Relaxed structures: amorphous As13Te63Se24

A learned potential made each cell by melting and quenching, and DFT then relaxed it at 0 K.

A cell of the glass, with its volume free (As14Se25Te66), relaxed in r2SCAN+rVV10:
105
Lattice="15.3345 0 0 0 15.3345 0 0 0 15.3345" pbc="T T T"
As 5.118 3.031 0.193
Te 11.151 2.749 0.26
Te 2.36 8.173 0.257
Te 4.767 10.604 0.273
Se 4.098 0.851 0.455
As 10.777 5.38 0.573
Te 7.83 14.374 0.632
Te 7.361 11.545 0.659
Te 1.623 12.86 0.752
Te 14.806 11.09 1.334
Te 8.81 1.997 1.532
Se 7.892 8.222 1.533
Te 11.245 13.479 1.677
Te 12.063 9.198 1.797
Te 14.748 2.459 2.107
Se 13.84 6.423 2.054
Te 5.756 15.216 2.182
Te 0.747 5.299 2.36
Se 12.663 0.075 2.488
Te 5.769 7.25 2.519
Se 2.045 7.621 2.711
Se 10.172 5.419 2.927
As 1.587 1.349 3.249
Se 3.349 3.068 3.218
Te 4.34 10.773 3.327
Te 2.641 13.098 3.251
Te 6.582 4.793 3.517
Te 10.606 10.848 3.52
Te 9.852 1.169 3.993
As 12.271 5.868 4.01
Te 6.893 11.389 4.163
Te 14.716 13.888 4.2
Te 9.207 8.79 4.959
Se 13.205 4.036 5.099
Te 14.465 8.982 5.417
Te 13.042 0.399 5.458
Se 1.051 1.952 5.515
As 3.044 3.319 5.621
Te 7.789 2.04 5.653
Se 2.126 5.585 5.746
Te 1.383 10.394 5.84
Te 9.931 13.268 5.848
Te 6.343 15 5.905
Te 5.739 5.363 6.106
Te 11.203 7.304 6.067
Se 5.547 8.689 6.149
Se 4.265 12.295 6.51
Te 0.548 12.952 6.662
As 6.25 10.948 6.806
Te 11.451 3.425 7.211
Te 11.94 12.086 7.339
Te 8.029 5.472 7.648
Te 7.876 13.69 7.742
As 3.908 8.542 7.874
Te 14.306 0.299 7.981
As 1.925 5.703 8.14
Te 13.796 8.067 8.07
Se 5.476 2.742 8.318
Se 3.096 0.03 8.466
Se 1.909 3.354 8.565
Se 4.251 6.33 8.819
Te 9.465 9.892 9.017
Te 9.497 1.907 9.061
Te 3.732 12.941 9.086
Se 13.176 3.544 9.163
Te 12.304 14.123 9.191
As 5.24 0.552 9.43
As 7.397 3.633 9.419
Te 14.814 11.634 9.449
Te 0.557 9.073 9.568
Te 5.123 9.987 9.779
As 13.133 5.782 10.119
Te 7.452 8.546 10.311
Te 0.523 2.966 10.896
As 0.18 5.624 11.04
Te 10.734 11.335 11.069
Te 9.614 5.468 11.234
Te 7.019 12.852 11.466
Se 4.226 1.036 11.616
Te 9.957 2.765 11.67
Te 4.432 4.266 11.676
Se 7.838 15.278 11.702
Se 13.077 0.559 11.99
Te 0.648 14.551 12.144
Te 4.73 7.01 12.169
Te 3.263 13.474 12.193
Te 14.666 12.13 12.281
Te 11.754 8.778 12.385
Te 2.408 10.797 12.607
Te 12.155 5.702 12.654
Se 4.894 10.171 12.931
Te 8.731 11.493 13.202
Te 11.223 14.607 13.154
As 6.037 0.376 13.262
Se 14.978 5.873 13.321
Te 14.04 2.631 13.372
Se 6.864 2.534 13.909
Te 3.06 3.687 13.942
As 7.682 7.335 14.583
Se 5.363 6.64 14.667
Te 12.751 12.794 14.744
Te 10.43 9.049 14.785
Te 15.136 8.927 14.869
Te 0.119 0.988 15.129
Se 8.508 5.125 15.127

A cell of the glass, with its volume free (As12Se24Te62), relaxed in r2SCAN+rVV10:
98
Lattice="14.8473 0 0 0 14.8473 0 0 0 14.8473" pbc="T T T"
Te 8.685 12.429 0.006
As 12.603 11.265 0.053
Te 8.168 5.875 0.19
Te 14.578 5.405 0.262
Te 11.772 7.705 0.268
Te 1.357 3.237 0.871
Te 5.685 3.234 0.904
Te 1.71 8.318 1.147
Se 9.216 1.139 1.261
Te 0.386 12.246 1.479
Se 10.294 5.97 1.596
Se 6.772 8.57 1.568
Te 3.496 4.794 1.747
Te 7.276 14.372 1.827
Te 12.375 2.648 2.442
Se 9.884 10.519 2.501
Te 2.384 10.651 2.536
Te 11.124 14.76 2.544
Te 13.273 5.596 2.721
Te 2.438 0.671 2.887
As 5.759 6.783 2.863
As 7.881 9.541 3.485
As 13.408 12.028 3.468
Te 9.845 3.301 3.587
Se 6.346 11.381 3.573
Te 6.187 2.338 3.654
Se 13.394 9.638 3.707
Te 1.924 6.93 3.751
As 11.131 8.839 3.758
Te 14.652 0.429 4.227
Se 4.236 8.001 4.279
Te 4.054 13.778 4.284
Te 7.636 6.172 4.733
Te 4.693 4.186 5.01
Te 0.332 12.756 5.313
Te 2.21 2.859 5.355
Te 10.969 5.138 5.378
Te 11.707 0.318 5.688
Se 10.759 12.685 5.855
Te 9.996 9.651 6.033
Te 6.232 11.663 6.113
As 4.643 0.63 6.241
Te 13.083 3.611 6.389
Te 14.51 6.114 6.479
Te 7.192 14.711 6.531
Te 3.445 10.434 6.616
Te 7.091 7.846 6.853
Te 0.774 9.108 6.898
Te 8.127 2.507 7.068
Se 4.844 6.822 7.58
Te 2.015 4.443 7.702
As 13.461 12.479 7.679
Te 11.69 8.12 7.757
Se 3.49 14.022 7.847
Se 13.102 14.803 7.947
Te 9.625 12.813 8.179
Te 4.34 3.209 8.831
Se 4.371 9.753 8.911
Se 8.426 5.132 9.028
Te 1.815 0.571 9.197
Te 13.884 6.3 9.295
Se 0.186 9.702 9.325
Te 0.743 12.251 9.295
Te 12.261 4.058 9.397
As 5.831 12.836 9.46
As 7.771 2.845 9.637
Se 11.505 11.834 9.64
As 5.266 5.707 9.734
Se 9.757 1.464 9.927
Te 10.657 9.309 9.988
Se 4.008 11.539 10.432
Se 5.788 0.116 10.524
Se 3.112 6.494 10.51
Se 7.773 11.995 10.862
Se 13.342 0.898 11.062
As 3.242 1.914 11.137
Te 8.911 6.602 11.157
Te 6.501 8.307 11.186
Se 1.335 3.499 11.274
Te 11.888 5.703 11.804
Te 13.939 13.375 11.973
Te 9.816 0.577 12.308
Te 5.227 4.009 12.629
Te 7.4 13.881 12.578
Te 14.46 2.427 12.768
As 3.424 5.892 12.818
Te 13.944 10.146 12.865
Te 10.565 11.02 13.094
Te 1.836 9.679 13.249
Te 2.205 12.784 13.285
Se 2.535 0.589 13.484
Te 5.044 7.934 13.482
Se 8.827 3.729 13.607
Te 11.351 3.704 13.693
Te 9.418 8.45 13.766
Te 4.769 12.276 14.309
Te 12.745 13.899 14.531
Te 4.928 0.264 14.726

A cell of the glass, with its volume free (As14Se24Te64), relaxed in r2SCAN+rVV10:
102
Lattice="15.1599 0 0 0 15.1599 0 0 0 15.1599" pbc="T T T"
Te 8.541 0.224 0.041
Te 5.843 2.687 0.133
Te 2.198 13.39 0.093
Te 3.108 9.249 0.307
Te 8.117 11.792 0.309
Te 12.369 12.336 0.279
Te 13.241 9.581 0.779
Te 14.597 4.878 0.868
Se 1.72 1.79 1.184
As 5.134 7.719 1.393
Te 10.348 8.107 1.424
As 4.423 11.177 1.555
Te 11.856 1.753 1.714
Te 14.248 13.444 1.942
Te 3.133 3.981 2.01
As 2.916 15.075 2.034
Te 8.04 6.407 2.068
Se 5.948 9.614 2.672
Se 14.718 10.066 2.777
Te 12.61 6.372 2.923
Te 1.458 8.084 2.963
Se 3.944 6.515 3.132
Te 10.682 15.026 3.299
Se 3.08 11.799 3.446
Te 6.004 15.085 3.714
Te 0.153 1.909 3.799
As 6.473 3.968 3.965
Te 8.289 2.052 4.079
Te 1.345 14.55 4.147
Te 8.885 9.092 4.259
Te 12.907 13.417 4.412
Se 7.862 13.476 4.438
Se 14.28 5.087 4.462
Se 10.08 3.968 4.578
As 8.317 5.56 4.634
Te 12.363 10.532 4.69
As 3.52 9.857 4.845
Te 2.596 3.175 4.944
Te 11.126 7.495 5.249
Te 0.502 7.096 5.373
Te 9.857 11.286 5.751
Se 1.484 10.128 6.145
Te 5.061 6.909 6.29
Te 5.267 0.385 6.377
Te 5.209 3.986 6.368
Te 14.328 1.85 6.464
As 7.997 0.011 6.647
Se 4.88 10.761 6.71
Te 10.974 14.906 7.111
Te 1.761 1.778 7.426
Te 13.067 6.097 7.381
Se 2.584 13.213 7.754
As 2.891 10.822 8.048
Te 14.219 11.434 8.139
Te 9.774 8.387 8.161
Se 7.442 13.332 8.165
Te 1.704 4.891 8.334
Te 11.778 3.726 8.488
As 0.362 13.7 8.545
Te 7.61 4.487 8.605
Te 6.136 7.552 8.709
Se 1.862 7.504 8.819
Te 12.501 8.273 8.928
Te 9.83 12.602 8.892
Te 7.745 1.663 9.007
Te 10.627 1.038 9.521
Te 9.9 5.468 10.126
Te 8.828 10.146 10.068
Te 3.78 7.799 10.368
As 14.706 1.889 10.539
Te 12.717 11.685 10.451
Se 13.148 0.141 10.58
Se 5.936 11.669 10.586
Te 4.427 13.781 10.569
Te 4.505 2.842 10.662
Te 2.144 4.176 10.945
Se 1.591 0.523 11.014
As 0.302 13.628 11.054
Se 6.162 4.565 11.664
Te 13.983 5.489 11.843
Te 2.181 11.938 11.808
Se 10.544 3.558 11.908
Se 8.406 6.929 11.923
Te 13.785 9.638 12.084
Se 10.488 13.297 12.483
Te 10.529 8.221 12.562
Te 5.059 10.157 12.578
Se 4.97 0.018 12.721
Te 0.546 7.283 12.984
Te 15.094 2.264 13.228
Se 0.308 11.009 13.411
As 8.35 13.426 13.36
As 7.66 2.067 13.485
Te 7.476 9.688 13.798
As 13.222 4.038 13.967
Te 5.266 5.101 14.003
Se 14.214 0.06 14.117
Te 9.34 3.992 14.077
Te 11.574 0.293 14.416
Se 11.386 6.825 14.513
Te 4.896 13.485 14.618
Te 1.922 5.505 14.769

A cell of the glass, with its volume free (As12Se24Te62), relaxed in r2SCAN+rVV10:
98
Lattice="14.947 0 0 0 14.947 0 0 0 14.947" pbc="T T T"
Se 13.346 0.834 0.04
As 14.65 13.712 0.014
Te 2.178 10.055 0.093
Te 13.699 7.034 0.301
Te 7.646 3.067 0.657
Te 7.411 6.933 0.75
Te 9.89 1.438 0.766
Te 4.877 9.891 1.541
Te 2.301 5.681 1.636
Te 4.488 12.908 1.597
Te 11.185 6.85 1.714
Te 7.847 9.693 1.66
Se 4.216 0.714 1.809
Te 13.974 10.239 1.976
Te 8.051 12.768 2.339
Te 11.233 10.171 2.36
As 13.292 0.941 2.483
Te 10.795 12.985 2.638
Se 0.729 0.651 2.679
Te 6.21 2.521 2.93
Te 5.329 6.316 2.92
Te 13.249 3.532 2.957
Se 2.276 7.93 3.021
Te 10.501 3.285 3.749
Te 2.142 3.864 3.852
Se 12.275 6.751 4.043
Te 14.303 12.687 4.052
Te 0.157 8.599 4.206
Te 7.698 6.371 4.391
Se 7.751 3.809 4.85
Te 3.212 10.843 4.913
Se 5.679 11.776 4.928
As 0.804 1.15 5.061
As 10.633 5.473 5.207
Se 2.883 14.867 5.327
Se 7.781 0.604 5.418
Te 3.883 5.531 5.461
Te 8.749 10.194 5.464
Te 3.986 2.307 5.793
Se 14.034 14.652 5.829
Se 13.899 10.959 5.924
Te 10.004 14.559 6.112
Te 5.404 7.975 6.417
As 14.286 4.454 6.473
As 11.711 11.813 6.604
As 5.996 14.449 6.728
Te 0.877 6.73 6.779
As 6.657 10.904 6.947
Se 12.056 5.118 7.106
Se 10.492 9.875 7.309
Te 3.195 9.497 7.372
Te 11.255 1.32 7.847
Te 2.384 13.376 7.987
Se 7.225 12.996 8.123
Te 14.18 8.325 8.362
Te 0.788 0.669 8.613
Te 5.419 1.38 8.599
Te 6.407 4.617 8.581
Te 13.12 12.439 8.717
Te 6.795 7.449 8.821
Te 14.581 3.708 8.93
Te 8.925 3.753 9.524
Te 10.68 6.836 9.822
Te 2.774 4.777 9.878
As 10.572 0.392 10.242
Te 3.216 7.649 10.159
Se 2.088 11.906 10.201
Se 11.267 13.019 10.346
Te 2.621 1.697 10.497
Te 7.001 0.47 10.866
Te 0.572 8.064 10.912
Te 5.897 11.057 10.9
Te 11.968 3.771 10.979
Te 12.043 8.993 11.044
Te 8.676 11.324 11.057
Se 8.595 7.126 11.306
As 0.25 12.97 11.254
Se 12.483 1.27 11.421
Te 5.089 4.248 11.429
As 8.314 4.758 11.924
Te 5.234 13.656 11.913
Te 0.62 4.813 12.441
Se 0.923 2.232 12.456
Te 14.258 10.91 12.611
Se 10.342 4.268 13.008
Se 3.663 10.651 13.031
Se 1.385 13.964 13.219
Te 5.851 7.475 13.441
Se 9.453 10.951 13.421
Te 11.095 8.875 13.6
Te 9.435 14.639 13.636
Se 12.833 12.69 13.757
Te 1.722 7.442 13.975
As 5.833 10.1 14.006
Te 4.228 4.101 14.187
Te 3.379 1.48 14.457
Te 13.847 4.273 14.711
Te 7.022 13.494 14.655

A cell of the glass, with its volume free (As14Se24Te64), relaxed in r2SCAN+rVV10:
102
Lattice="15.0991 0 0 0 15.0991 0 0 0 15.0991" pbc="T T T"
As 14.271 4.46 0.094
Te 5.586 4.933 0.244
Te 4.585 12.699 0.41
Te 7.094 14.1 0.616
Te 0.936 12.697 0.727
Se 10.63 6.027 0.898
Te 8.957 12.189 1.018
Se 14.316 6.65 1.11
Te 13.034 0.127 1.232
Te 0.78 0.354 1.176
Te 5.261 10.257 1.372
Te 3.441 3.578 1.608
Te 4.095 0.928 1.759
Te 6.922 7.051 1.981
Se 3.208 6.849 2.224
Te 9.903 0.887 2.569
Te 0.278 3.197 2.851
Te 12.705 2.226 3.05
Te 8.481 3.284 2.969
Te 11.055 8.804 3.046
Te 12.461 12.649 3.15
Te 10.347 5.262 3.356
Se 0.719 9.372 3.386
Te 8.287 9.246 3.534
Te 1.591 12.786 3.749
As 4.892 7.316 3.848
As 1.362 7.091 3.938
Te 5.956 1.042 4.12
Se 5.054 10.537 4.08
Te 5.225 13.173 4.241
Te 1.616 1.609 4.764
Te 7.978 12.716 4.812
Te 12.088 10.449 4.943
Te 14.292 13.631 4.917
Te 5.56 4.985 5.04
As 2.08 10.404 5.113
Te 8.867 0.176 5.335
Se 13.866 7.157 5.807
Te 8.028 7.53 5.802
Se 2.75 7.77 5.759
Te 2.949 3.849 6.016
Te 13.541 4.68 6.318
Se 8.931 4.014 6.422
Te 14.687 1.309 6.931
Te 5.634 2.046 6.866
Se 0.357 10.563 6.935
Se 2.7 14.448 7.107
Se 11.853 13.886 7.382
Te 10.817 2.395 7.524
Te 9.625 9.125 7.53
As 4.813 13.227 7.515
Te 4.279 6.058 7.621
As 7.159 10.035 7.641
Se 3.955 10.96 7.574
Se 7.463 0.32 7.802
Te 0.522 3.701 8.194
Te 13.589 8.088 8.249
Te 8.331 5.613 8.311
As 12.788 11.849 8.34
As 1.792 11.478 8.654
Te 11.974 5.801 8.85
Te 12.682 0.596 9.127
Te 5.949 4.335 9.192
Se 7.409 11.974 9.165
As 8.918 1.888 9.265
Se 6.374 8.584 9.462
As 2.365 14.719 9.48
Te 2.026 6.351 9.714
Te 10.625 11.165 9.825
Te 2.842 2.322 9.942
Se 4.509 13.742 9.938
Se 14.158 12.636 10.057
As 10.003 14.973 10.37
Te 1.711 9.699 10.643
Te 12.967 3.231 10.89
As 7.583 10.154 10.866
Te 12.349 9.351 11.049
Te 5.95 1.102 11.318
Te 10.221 3.786 11.39
Te 10.811 6.569 11.429
Te 3.758 5.793 11.802
Te 7.847 14.276 11.906
Se 2.63 11.512 12.124
Se 5.852 11.135 12.236
Se 7.118 3.23 12.286
Te 1.914 2.037 12.577
Te 0.133 5.035 12.73
Te 13.532 11.292 12.729
Te 7.656 7.656 12.798
Te 10.402 0.524 12.922
Te 0.883 13.296 12.933
Se 3.019 14.846 12.957
Te 13.116 1.552 13.192
Te 5.322 9.003 13.565
Se 9.754 11.291 13.813
As 2.205 6.168 13.915
Se 1.466 8.477 13.873
As 14.196 7.934 14.151
Te 9.649 8.804 14.392
Te 11.682 4.056 14.724
Te 7.597 3.104 14.84
Se 13.329 9.968 15.045

A cell of the glass, with its volume free (As12Se24Te62), relaxed in r2SCAN+rVV10:
98
Lattice="14.897 0 0 0 14.897 0 0 0 14.897" pbc="T T T"
As 4.546 2.858 0.125
As 10.179 1.836 0.349
Se 1.189 11.127 0.289
Se 8.996 14.601 0.299
Se 12.412 0.794 0.632
Te 4.509 11.262 0.783
Se 5.503 0.705 0.867
Te 12.316 9.964 0.857
Te 9.044 8.28 1.447
Te 1.524 2.217 1.47
Te 13.879 7.729 1.482
Te 9.729 5.409 1.621
Te 2.693 14.297 1.635
Te 6.101 7.29 1.817
Te 7.099 11.679 1.791
Te 0.413 12.758 2.141
Te 3.602 5.586 2.226
Te 0.627 4.91 2.507
Se 9.744 2.574 2.567
Te 10.753 12.58 2.935
Te 13.037 1.348 3.018
Te 6.768 2.326 2.989
Se 13.042 3.905 3.072
Te 3.143 10.073 3.175
Se 12.666 7.332 3.828
Te 6.628 13.563 3.75
Se 4.172 2.292 3.893
As 3.502 0.032 4.293
Te 5.52 9.583 4.44
Te 9.633 10.211 4.366
Se 1.201 0.744 4.732
As 13.421 9.427 4.659
Te 12.55 13.202 4.839
Te 9.05 6.014 4.861
Te 6.82 4.392 5.08
Te 3.479 6.362 5.235
Te 0.836 5.507 5.288
Te 1.104 9.096 5.506
Te 9.956 14.389 5.651
Te 5.58 11.943 5.887
Te 12.195 2.6 5.999
Te 1.15 11.812 6.102
Te 7.213 0.186 6.716
Te 10.629 10.804 6.772
Se 12.698 9.212 6.929
As 1.319 0.264 7.117
Se 3.611 14.743 7.289
Te 9.184 7.298 7.421
Te 7.132 2.763 7.577
Te 12.743 4.802 7.613
Te 11.004 0.879 7.935
Te 4.072 2.819 7.927
Te 4.188 5.604 7.891
Te 1.095 2.849 8.041
Se 3.629 9.497 8.336
As 5.969 8.767 8.507
Se 7.201 10.873 8.51
Te 13.192 13.937 8.599
Te 10.256 5.103 8.723
Te 1.157 6.405 8.768
Te 0.711 11.74 8.832
As 3.286 12.307 9.488
Te 11.805 11.928 9.798
Te 13.647 7.253 9.983
As 2.365 8.362 10.117
Se 8.767 14.063 10.062
Te 10.251 8.491 10.164
Te 6.192 14.355 10.367
Te 0.486 1.974 10.634
Se 3.05 14.485 10.643
Te 8.443 10.511 10.806
Se 4.017 6.856 10.946
Se 13.293 3.365 11.153
Te 6.086 8.517 11.154
Te 9.245 1.348 11.39
Te 8.336 5.976 11.547
Se 3.185 11.202 11.674
Se 6.55 4.119 11.876
Te 11.876 0.582 12.063
Te 14.198 5.771 12.249
Se 0.184 13.489 12.219
Te 10.436 4.252 12.344
Se 14.142 9.982 12.281
Te 11.348 12.794 12.493
As 2.552 13.302 12.717
As 2.004 3.707 12.767
Se 3.799 2.069 12.878
Te 6.268 13.182 12.867
Te 11.357 9.285 13.181
Te 0.694 8.193 13.546
As 14.129 11.905 13.835
As 7.218 0.574 13.855
Se 8.755 9.077 13.959
Se 0.296 2.626 14.175
Te 6.975 3.889 14.397
Te 2.914 5.747 14.358
Te 11.672 5.483 14.547
Te 4.994 8.634 14.629
